Relaxed structures from a DFT study of randomly placed Pd atoms on Si sites in Pd2Si (P-62m); 3.2 per 100 lattice sites, or 10% of the Si sites

They can include metastable forms, forms that only their symmetry keeps from distorting, and reference structures, such as a clean host or a free molecule. Many lattices were held, and may come from another functional. Learned potentials proposed many of the starting structures, and made any amorphous part.

A periodic cell (132 Pd and 57 Si atoms), relaxed in PBEsol with the lattice free:
189
Lattice="-0.0556 -11.1969 7.0904 -9.5965 5.5287 7.0552 -9.6502 -5.6159 -10.5869" pbc="T T T"
Si -9.607 -5.565 -8.815
Si -9.624 -9.299 -7.623
Pd -8.824 -7.13 -7.103
Pd -11.299 -5.723 -6.975
Si -12.861 -3.868 -6.961
Pd -8.769 -4.225 -6.909
Si -6.367 -3.752 -6.647
Pd -9.719 -10.295 -5.48
Pd -13.5 -5.682 -5.286
Pd -7.066 -5.707 -5.256
Pd -10.957 -3.411 -5.34
Pd -14.167 -2.195 -5.258
Pd -7.433 -8.556 -5.207
Pd -11.049 -7.855 -5.202
Si -9.619 -5.801 -5.244
Si -10.152 -12.576 -4.727
Pd -15.149 -7.137 -3.59
Pd -11.316 -5.561 -3.558
Pd -15.141 -4.166 -3.589
Pd -8.822 -4.154 -3.644
Si -12.813 -3.734 -3.573
Si -16.017 -1.865 -3.626
Si -9.616 -1.878 -3.595
Pd -12.029 -1.507 -3.552
Si -12.793 -7.517 -3.528
Pd -4.926 -5.545 -3.455
Si -6.463 -3.679 -3.485
Pd -9.009 -15.093 -3.422
Si -6.415 -7.423 -3.371
Si -3.158 -1.868 -3.446
Pd -8.817 -7.008 -3.335
Pd -12.022 -12.96 -3.193
Pd -12.046 -9.724 -3.232
Pd -8.541 -12.127 -3.119
Pd -9.426 -9.533 -3.035
Si -13.073 -11.293 -1.775
Si -6.436 -11.223 -1.776
Pd -14.446 -9.166 -1.808
Si -15.852 -5.641 -1.821
Pd -13.463 -5.617 -1.766
Pd -10.935 -3.384 -1.76
Pd -4.518 -3.306 -1.78
Pd -17.035 -3.219 -1.831
Pd -16.714 -0.09 -1.803
Pd -4.552 -7.813 -1.685
Pd -11.159 -7.599 -1.708
Si -9.691 -5.479 -1.721
Pd -7.148 -5.354 -1.744
Pd -7.956 -2.36 -1.715
Pd -14.072 -2.284 -1.728
Pd -10.237 -0.468 -1.705
Si -12.743 -0.063 -1.737
Pd -10.532 -11.451 -1.551
Pd -7.347 -8.839 -1.647
Pd -11.036 -14.766 -1.505
Pd -7.335 -13.833 -1.472
Pd -17.709 -5.559 -0.508
Si -9.68 -13.197 -0.199
Pd -9.669 -9.317 -0.157
Pd -8.063 -11.371 -0.102
Pd -12.246 -9.755 -0.091
Si -16.13 -9.359 -0.065
Si -3.254 -1.796 -0.07
Pd -12.267 -12.797 -0.01
Si -12.934 -7.455 -0.048
Si -6.443 -7.383 -0.029
Pd -15.248 -7.091 0.014
Pd -8.791 -6.906 -0.012
Pd -4.97 -5.506 -0.037
Pd -2.467 -4.051 0.004
Si -6.489 -3.675 0.044
Si -15.975 -1.904 -0.035
Pd -14.472 -0.041 -0.011
Pd -1.691 0.039 0.038
Pd -14.671 -11.219 0.108
Pd -5.52 -9.842 0.069
Pd -11.35 -5.505 0.076
Pd -15.2 -4.211 0.071
Pd -12.017 -1.571 0.097
Pd -5.584 -1.507 0.089
Pd -5.546 -12.69 0.223
Pd -8.835 -4.132 0.169
Si -12.909 -3.762 0.181
Si -9.606 -1.88 0.216
Pd -8.297 0.141 0.214
Pd -10.405 -11.642 1.595
Pd -7.463 -8.812 1.705
Pd -4.763 -7.674 1.697
Pd -1.337 -2.11 1.679
Pd -13.843 2.083 1.744
Si -12.875 -11.195 1.767
Pd -3.819 -11.177 1.812
Pd -14.127 -9.001 1.848
Pd -17.078 -8.23 1.778
Pd -11.31 -7.659 1.758
Pd -13.589 -5.745 1.815
Si -3.368 -5.536 1.79
Pd -14.152 -2.228 1.835
Pd -7.683 -2.22 1.846
Si -12.788 -0.078 1.828
Si -6.431 -0.029 1.815
Pd -7.825 -13.337 1.853
Pd -16.802 -11.164 1.912
Si -6.575 -11.168 1.867
Si -9.657 -5.656 1.862
Pd -16.702 -5.614 1.919
Pd -7.085 -5.596 1.907
Pd -10.906 -3.411 1.91
Pd -4.653 -3.449 1.862
Pd -3.888 -0.088 1.858
Pd -10.353 -0.228 1.952
Si -9.751 -9.352 2.147
Pd -2.521 -7.214 3.204
Pd -5.537 -12.758 3.368
Pd -8.512 -10.875 3.419
Pd -5.525 -9.713 3.441
Pd -2.321 -4.039 3.386
Si -9.595 1.836 3.379
Pd -11.791 -9.825 3.514
Si -3.227 -9.392 3.452
Si -6.423 -7.438 3.504
Pd -8.951 -7.306 3.491
Pd -14.517 -11.207 3.611
Si -16.111 -9.43 3.63
Si -12.926 -7.555 3.567
Pd -15.275 -7.17 3.606
Pd -11.355 -5.611 3.595
Pd -15.152 -4.227 3.565
Pd -8.772 -4.167 3.616
Si -12.87 -3.816 3.583
Si -9.657 -1.934 3.645
Si -3.229 -1.899 3.575
Pd -5.612 -1.525 3.638
Pd -8.131 -0.027 3.569
Pd -5.549 1.408 3.629
Pd -4.855 -5.631 3.73
Si -6.393 -3.798 3.738
Pd -12.063 -1.576 3.659
Pd -11.914 1.385 3.664
Pd -6.678 -11.324 5.213
Pd -3.925 -11.214 5.305
Pd -1.638 -9.056 5.33
Pd -13.953 -9.015 5.344
Pd -7.344 -8.77 5.268
Pd -4.436 -7.988 5.346
Pd -11.15 -7.796 5.292
Pd -7.177 -5.792 5.277
Pd -2.534 -5.763 5.338
Si -9.654 -5.729 5.309
Pd -4.307 -3.406 5.322
Pd -7.717 2.135 5.34
Pd -13.53 -5.806 5.355
Pd -10.894 -3.46 5.39
Pd -7.792 -2.202 5.401
Pd -10.286 -0.216 5.44
Si -12.825 -0.077 5.369
Si -6.475 -0.04 5.351
Pd -10.899 3.38 5.354
Si -9.535 -9.469 5.861
Pd -4.876 -5.685 6.885
Si -6.382 -3.821 6.855
Pd -8.895 -7.345 7.043
Si -9.664 1.829 6.968
Pd -8.775 4.102 7.032
Pd -11.753 -9.861 7.068
Si -6.437 -7.514 7.083
Pd -11.304 -5.733 7.069
Pd -8.743 -4.278 7.067
Si -12.808 -3.859 7.088
Pd -12.076 -1.591 7.147
Pd -5.636 -9.808 7.171
Si -3.348 -9.427 7.169
Si -12.795 -7.629 7.155
Pd -8.08 0.004 7.183
Si -9.618 -1.972 7.303
Pd -10.906 -3.597 8.744
Pd -7.514 -2.395 8.698
Pd -10.413 -0.017 8.669
Pd -7.09 -5.86 8.775
Si -9.608 -5.804 8.807
Pd -11.013 -7.869 8.939
Pd -4.755 -7.785 8.877
Pd -7.603 -8.919 8.995
Pd -8.775 -4.316 10.498
Pd -11.273 -5.678 10.643
Pd -8.822 -7.118 10.731
Pd -9.589 -1.873 10.719
Si -6.469 -7.51 10.764
Si -9.647 -5.487 12.44

A periodic cell (132 Pd and 57 Si atoms), relaxed in PBEsol with the lattice free:
189
Lattice="-9.7533 5.5819 -6.9205 -6.5257 -11.2427 -3.4904 -6.5007 0.0195 13.8547" pbc="T T T"
Si -16.294 -5.645 -8.684
Pd -14.358 -2.19 -8.662
Si -13.002 -3.792 -7.182
Pd -12.142 -1.512 -7.098
Pd -11.492 -5.698 -6.955
Pd -15.4 -4.142 -7.03
Si -13.012 -7.526 -6.851
Pd -12.121 1.481 -6.66
Si -9.729 1.801 -6.295
Pd -11.207 -3.474 -5.271
Pd -14.242 -2.334 -5.304
Pd -10.931 -7.893 -5.242
Si -9.746 -5.705 -5.247
Si -16.169 -5.573 -5.219
Pd -13.667 -5.515 -5.24
Pd -10.452 -0.414 -5.239
Si -13.028 -0.225 -5.24
Pd -11.14 3.574 -5.14
Pd -9.683 1.77 -3.847
Pd -17.991 -5.724 -3.637
Si -6.591 -3.742 -3.572
Pd -14.763 -0.132 -3.55
Pd -12.24 1.264 -3.609
Si -9.774 -9.362 -3.498
Pd -15.372 -7.054 -3.46
Pd -8.816 -7.116 -3.507
Pd -11.466 -5.737 -3.533
Pd -8.954 -4.273 -3.54
Si -12.982 -3.818 -3.52
Pd -5.554 -1.537 -3.543
Pd -8.829 4.227 -3.457
Pd -15.356 -4.148 -3.446
Si -16.266 -1.938 -3.405
Pd -12.248 -1.561 -3.412
Pd -7.959 -0.047 -3.383
Pd -5.57 1.449 -3.384
Si -13.034 -7.524 -3.332
Si -6.454 -7.427 -3.345
Pd -9.701 -1.893 -2.998
Pd -17.566 -3.546 -1.907
Pd -7.846 -9.024 -1.751
Pd -10.947 -7.916 -1.805
Pd -13.65 -5.563 -1.771
Pd -14.603 1.98 -1.774
Si -16.334 -5.682 -1.736
Si -9.811 -5.663 -1.742
Pd -7.276 -5.551 -1.667
Si -3.182 -5.347 -1.671
Pd -11.296 -3.672 -1.689
Pd -14.316 -2.196 -1.704
Si -6.363 -0.115 -1.698
Pd -3.915 -0.127 -1.692
Si -13.035 0.04 -1.742
Pd -10.552 0.292 -1.667
Pd -7.7 2.318 -1.707
Pd -10.783 3.264 -1.743
Pd -4.332 -3.188 -1.611
Pd -7.389 -2.472 -1.648
Si -13.038 3.76 -0.808
Si -9.743 -1.878 -0.599
Pd -8.233 -0.018 -0.186
Si -9.803 -9.359 -0.076
Si -6.515 -7.471 -0.103
Pd -4.99 -5.578 -0.059
Pd -15.426 -4.175 -0.129
Si -16.133 -1.883 -0.076
Pd -12.082 -1.493 -0.072
Pd -15.296 -7.097 0.05
Pd -8.912 -7.115 -0.043
Pd -18.137 -5.432 0.015
Pd -9.022 -4.122 0.014
Si -13.02 -3.778 -0.036
Pd -1.737 0.009 0
Pd -5.656 1.499 -0.019
Pd -12.277 1.648 0.033
Si -9.797 1.912 -0.016
Pd -8.155 -11.113 0.082
Pd -11.55 -5.836 0.065
Pd -14.676 -0.043 0.064
Si -6.576 -3.761 0.207
Pd -5.628 -1.442 0.195
Si -3.268 -1.838 0.266
Si -19.652 -3.533 0.558
Si -13.046 -7.505 0.999
Pd -7.99 -2.109 1.595
Pd -10.456 0.097 1.641
Pd -13.613 5.199 1.596
Pd -7.654 -8.879 1.746
Pd -20.293 -5.841 1.694
Si -9.817 -5.689 1.731
Pd -7.223 -5.703 1.652
Si -16.329 -5.528 1.66
Pd -13.722 -5.311 1.733
Pd -11.179 -3.457 1.709
Pd -4.665 -3.486 1.742
Pd -17.236 -3.151 1.693
Pd -14.181 -2.296 1.693
Si -12.956 -0.021 1.707
Si -6.617 0.103 1.718
Pd -7.994 2.138 1.659
Pd -10.776 -8.032 1.774
Pd -16.895 -0.146 1.767
Pd -3.956 0.194 1.776
Pd -14.423 2.162 1.777
Pd -10.972 3.434 1.829
Pd -19.636 -3.397 2.895
Pd -8.883 -4.118 3.306
Si -6.531 -3.731 3.306
Si -9.784 -1.88 3.329
Pd -15.61 -7.07 3.357
Pd -18.004 -5.536 3.385
Pd -5.849 -1.434 3.384
Pd -8.292 -0.028 3.44
Pd -12.175 1.468 3.438
Si -13.029 3.739 3.426
Pd -13.043 -7.48 3.455
Pd -8.856 -7.045 3.526
Pd -15.427 -4.124 3.477
Si -12.974 -3.733 3.522
Pd -12.137 -1.478 3.464
Pd -14.686 -0.051 3.496
Pd -5.794 1.638 3.459
Si -16.273 1.791 3.462
Si -9.804 1.894 3.457
Pd -15.46 4.035 3.527
Pd -12.179 -9.91 3.601
Si -9.773 -9.427 3.579
Pd -11.359 -5.52 3.598
Si -16.173 -1.879 3.561
Pd -3.312 -1.884 3.707
Pd -18.39 -1.356 3.915
Pd -20.202 -5.633 5.103
Pd -11.151 3.495 5.065
Pd -14.544 -9.206 5.16
Pd -17.616 -7.833 5.18
Si -16.301 -5.649 5.161
Si -9.63 -5.504 5.228
Pd -13.779 -5.371 5.189
Pd -7.137 -5.399 5.161
Pd -10.795 -3.24 5.207
Pd -7.905 -2.292 5.202
Si -12.994 -0.01 5.225
Pd -10.438 -0.008 5.187
Si -6.55 0.022 5.174
Pd -4.012 0.334 5.187
Pd -8.052 2.03 5.216
Pd -14.232 2.223 5.219
Pd -10.805 -7.982 5.27
Pd -17.448 -3.466 5.262
Pd -14.251 -2.225 5.264
Pd -16.828 0.439 5.386
Si -13.023 -7.534 6.059
Pd -12.149 -9.907 6.717
Pd -8.664 -7.177 6.669
Pd -11.529 -5.602 6.678
Pd -15.309 -7.11 6.846
Pd -5.637 -1.549 6.766
Si -16.238 -1.905 6.922
Pd -8.234 -0.118 6.927
Pd -12.082 1.505 6.851
Si -9.763 1.857 6.913
Si -12.98 3.817 6.88
Pd -15.473 4.054 6.945
Pd -15.422 -4.146 7.005
Si -6.535 -3.801 6.998
Si -13.005 -3.731 6.96
Pd -12.104 -1.485 6.967
Pd -14.668 0.017 7.014
Pd -8.897 -4.24 7.103
Si -9.74 -1.969 7.073
Pd -12.037 -7.768 8.307
Pd -14.504 -9.144 8.589
Pd -13.612 -5.519 8.639
Pd -11.122 -3.543 8.625
Pd -7.697 -2.287 8.635
Si -6.478 -0.199 8.619
Pd -10.424 0.076 8.643
Pd -13.936 2.404 8.621
Pd -9.938 -6.271 8.714
Pd -14.25 -2.228 8.659
Si -12.935 0.06 8.671
Pd -8.907 -4.161 10.252
Si -9.72 -1.941 10.316
Pd -12.292 -9.75 10.368
Pd -8.223 -0.1 10.374
Si -9.729 1.852 10.411
Pd -11.54 -5.463 10.625
Si -6.536 0 12.116
Pd -7.935 -2.248 12.156

A periodic cell (132 Pd and 57 Si atoms), relaxed in PBEsol with the lattice free:
189
Lattice="-9.6739 5.5963 3.4867 -0.0131 11.1963 -10.5016 -9.7232 -5.628 -10.5452" pbc="T T T"
Si -9.585 5.637 -19.268
Pd -11.308 5.688 -17.644
Si -12.918 7.486 -17.612
Si -16.142 9.375 -17.554
Pd -8.798 4.115 -17.537
Pd -8.813 7.074 -17.472
Pd -13.636 5.935 -15.856
Pd -10.678 3.203 -15.774
Si -9.722 5.549 -15.796
Pd -7.133 5.553 -15.778
Pd -17.409 7.813 -15.777
Pd -10.998 7.777 -15.767
Pd -14.188 8.919 -15.801
Pd -7.954 9.125 -15.777
Pd -16.81 11.204 -15.792
Pd -10.217 0.333 -15.658
Si -12.916 3.735 -15.058
Pd -5.68 9.608 -14.204
Pd -15.146 4.146 -14.129
Pd -11.467 5.483 -14.108
Pd -8.87 7.076 -14.085
Si -6.504 7.397 -14.123
Si -3.344 9.276 -14.093
Pd -14.614 11.135 -14.084
Pd -12.15 1.696 -13.971
Pd -8.796 4.136 -13.998
Pd -15.346 7.052 -13.981
Si -12.939 7.442 -14.01
Si -16.136 9.286 -14.041
Pd -12.081 9.695 -14.047
Si -16.134 13.026 -14.038
Si -9.679 9.352 -13.943
Si -9.665 1.848 -13.843
Si -12.983 0.009 -12.466
Pd -11.02 7.758 -12.356
Pd -10.38 0.176 -12.268
Pd -14.418 2.133 -12.311
Pd -7.707 2.155 -12.316
Pd -10.912 3.436 -12.27
Si -16.171 5.496 -12.285
Si -9.721 5.61 -12.322
Pd -13.584 5.684 -12.276
Pd -7.166 5.693 -12.323
Pd -4.812 7.704 -12.325
Pd -7.673 8.938 -12.296
Pd -14.189 8.951 -12.282
Si -12.942 11.142 -12.284
Pd -10.438 11.161 -12.278
Pd -14.244 13.279 -12.328
Pd -17.482 7.721 -12.224
Pd -5.969 11.192 -12.149
Pd -3.583 10.127 -11.875
Si -9.699 -1.892 -10.885
Si -12.871 3.732 -10.797
Pd -12.119 -1.479 -10.682
Pd -12.25 1.435 -10.658
Si -6.507 3.67 -10.722
Si -9.726 13.138 -10.742
Pd -8.085 -0.116 -10.565
Pd -4.992 5.522 -10.594
Pd -11.37 5.651 -10.553
Pd -8.892 7.119 -10.554
Pd -2.524 7.215 -10.561
Si -9.697 9.36 -10.618
Pd -8.233 11.231 -10.633
Pd -14.631 -0.055 -10.543
Pd -15.199 4.104 -10.543
Pd -8.793 4.289 -10.511
Pd -17.854 5.343 -10.485
Pd -15.309 7.018 -10.545
Si -12.929 7.442 -10.527
Si -6.531 7.418 -10.545
Si -16.141 9.261 -10.532
Pd -12.053 9.681 -10.52
Pd -14.621 11.099 -10.532
Pd -12.115 12.664 -10.524
Si -16.14 1.838 -10.42
Pd -5.658 12.969 -10.323
Pd -9.718 1.888 -10.241
Pd -5.674 9.574 -10.177
Pd -1.679 11.062 -10.21
Si -3.288 9.309 -9.552
Pd -10.362 -0.406 -8.861
Pd -4.747 3.4 -8.854
Si -6.649 11.309 -8.861
Pd -8.007 13.427 -8.862
Pd -10.822 -3.268 -8.845
Pd -16.851 -0.122 -8.845
Si -12.869 -0.018 -8.823
Si -6.482 -0.031 -8.773
Pd -14.2 2.164 -8.757
Pd -7.451 2.31 -8.838
Pd -11.353 3.533 -8.815
Si -16.091 5.524 -8.799
Pd -13.544 5.555 -8.8
Si -9.714 5.678 -8.759
Si -3.301 5.67 -8.81
Pd -14.128 8.924 -8.801
Si -12.914 11.195 -8.775
Pd -10.398 11.242 -8.75
Pd -4.003 11.448 -8.753
Pd -10.735 14.442 -8.825
Pd -7.729 -2.251 -8.743
Pd -14.073 -2.169 -8.707
Pd -7.142 5.743 -8.735
Pd -4.74 7.571 -8.714
Pd -10.937 7.833 -8.691
Pd -1.035 8.77 -8.714
Pd -8.127 9.101 -8.729
Pd -17.103 3.29 -8.639
Si -9.731 1.823 -7.889
Pd -2.543 4.065 -7.344
Pd -8.934 4.003 -7.208
Pd -5.778 9.794 -7.211
Pd -8.23 0.102 -7.089
Pd -18.451 1.443 -7.099
Pd -11.964 1.419 -7.074
Si -6.519 3.708 -7.117
Pd -15.243 6.999 -7.116
Si -12.893 7.435 -7.075
Pd -5.716 12.765 -7.103
Si -9.682 -1.873 -7.003
Pd -12.042 -1.48 -6.964
Pd -5.664 -1.512 -6.964
Pd -14.577 0.001 -6.999
Pd -5.624 1.408 -6.988
Pd -15.196 4.097 -6.956
Pd -4.944 5.535 -6.994
Pd -11.391 5.554 -6.976
Pd -2.342 6.886 -6.972
Si -6.473 7.47 -6.965
Pd -3.236 9.318 -6.965
Pd -12.097 9.731 -6.978
Pd -8.182 11.265 -6.975
Si -9.735 13.068 -7.043
Pd -8.777 15.341 -6.985
Si -16.073 1.851 -6.925
Si -12.876 3.66 -6.939
Pd -8.812 7.027 -6.895
Si -9.693 9.339 -6.779
Pd -11.026 7.712 -5.367
Pd -3.92 -0.081 -5.276
Si -12.835 0.01 -5.267
Pd -10.903 3.284 -5.265
Pd -4.964 3.453 -5.299
Pd -7.168 5.223 -5.331
Si -9.669 5.371 -5.27
Pd -13.642 5.543 -5.28
Pd -4.687 7.611 -5.262
Pd -7.61 9.03 -5.321
Si -6.39 11.245 -5.311
Pd -10.378 11.317 -5.349
Pd -10.297 -0.061 -5.203
Si -6.579 0.04 -5.239
Pd -14.082 2.2 -5.232
Pd -7.829 2.266 -5.216
Pd -2.353 2.305 -5.212
Pd -3.02 5.215 -5.024
Pd -8.659 6.988 -3.896
Si -12.982 7.426 -3.845
Pd -5.605 1.533 -3.624
Pd -11.457 5.569 -3.644
Si -6.431 7.54 -3.587
Pd -12.024 1.469 -3.487
Si -9.665 1.89 -3.47
Si -12.93 3.723 -3.509
Pd -5.081 5.584 -3.468
Pd -8.041 11.185 -3.547
Si -9.615 12.985 -3.536
Pd -8.148 0.048 -3.39
Si -6.562 3.734 -3.374
Pd -8.917 4.164 -3.288
Pd -9.767 9.234 -3.299
Si -3.335 1.792 -3.093
Pd -1.996 3.87 -3.029
Pd -4.574 3.428 -1.788
Pd -7.666 2.243 -1.724
Pd -11.138 3.499 -1.726
Pd -7.163 5.846 -1.674
Pd -9.888 6.372 -1.719
Pd -7.459 8.793 -1.742
Pd -1.42 1.905 -1.425
Si -9.825 9.109 -1.02
Pd -8.914 4.264 -0.202
Si -6.576 3.888 -0.124
Si -3.248 1.88 0.131
Pd -11.568 5.56 0.156
Pd -8.839 7.402 0.381
Si -9.699 5.512 1.731
